Relaxed structures: R-3m KNdS2(10-14) on Fm-3m PbS(100)

1 cell of KNdS2(10-14) on 2 of PbS(100), with [1-210] along [011]; the film is strained by +0.8% and −3.8% in the plane and +1.0% along its normal. The learned potential PET-MAD placed the film on the substrate, for up to three pairs of terminations. DFT then relaxed up to 6 Å on each side of the interface, with the rest of the substrate held and the rest of the film rigid, and the same atoms of each slab alone.

The interface (6 K, 6 Nd, 16 Pb and 28 S atoms), relaxed in r2SCAN+rVV10:
56
Lattice="4.2033 0 0 0 8.4066 0 0 0 53.76" pbc="T T F"
S 0.006 0.008 7.247
Pb 2.106 2.104 7.201
S 0.006 4.211 7.247
Pb 2.106 6.307 7.201
S 2.107 2.099 9.978
Pb 0.003 4.201 10.022
S 2.107 6.302 9.978
Pb 0.003 8.404 10.022
S 0 0 13.131
Pb 2.102 2.102 13.131
S 0 4.203 13.131
Pb 2.102 6.305 13.131
Pb 0 0 16.103
S 2.102 2.102 16.103
Pb 0 4.203 16.103
S 2.102 6.305 16.103
S 0 0 19.076
Pb 2.102 2.102 19.076
S 0 4.203 19.076
Pb 2.102 6.305 19.076
Pb 0 0 22.048
S 2.102 2.102 22.048
Pb 0 4.203 22.048
S 2.102 6.305 22.048
S 4.202 0.021 24.985
Pb 2.1 2.096 25.009
Pb 2.1 6.333 25.039
S 4.202 4.2 25.072
S 2.102 6.329 27.935
Pb 0 0.005 28.038
Pb 0 4.28 27.98
S 2.103 2.144 28.106
S 0.002 0.188 30.901
Nd 2.103 2.067 30.972
S 0.002 4.003 31.134
K 2.103 6.306 31.051
S 2.104 2.134 33.837
Nd 0.002 4.02 34.026
K 0.002 8.248 34.065
S 2.104 5.936 34.229
S 0.004 3.967 36.875
K 2.103 1.735 37.067
Nd 2.104 5.937 37.068
S 0 7.911 37.262
S 2.105 5.884 39.919
K 0.002 3.651 40.111
Nd 0.002 7.854 40.112
S 2.102 1.421 40.306
S 0.002 7.928 43.034
Nd 2.103 1.44 43.227
K 2.104 5.68 43.217
S 4.202 3.412 43.356
S 2.106 1.58 46.108
Nd 0 3.564 46.166
S 2.103 5.372 46.434
K 0.004 7.669 46.385

The strained slab of R-3m KNdS2(10-14) alone (6 K, 6 Nd and 12 S atoms), relaxed in r2SCAN+rVV10:
24
Lattice="4.2033 0 0 0 8.4066 0 0 0 28.8" pbc="T T F"
S 0.008 0.297 6.638
K 2.11 6.36 6.636
Nd 2.11 2.075 6.984
S 0.008 4.027 6.98
S 2.11 2.212 9.713
Nd 0.008 4.158 9.822
K 0.008 8.311 9.832
S 2.11 6.04 10.019
S 0.009 4.105 12.687
K 2.109 1.873 12.879
Nd 2.109 6.076 12.88
S 0.005 8.049 13.074
S 2.111 6.022 15.732
K 0.007 3.79 15.924
Nd 0.007 7.992 15.925
S 2.107 1.559 16.118
S 0.007 8.067 18.846
Nd 2.108 1.578 19.039
K 2.109 5.818 19.029
S 0.004 3.55 19.168
S 2.111 1.719 21.921
Nd 0.006 3.703 21.978
S 2.108 5.511 22.247
K 0.01 7.808 22.197
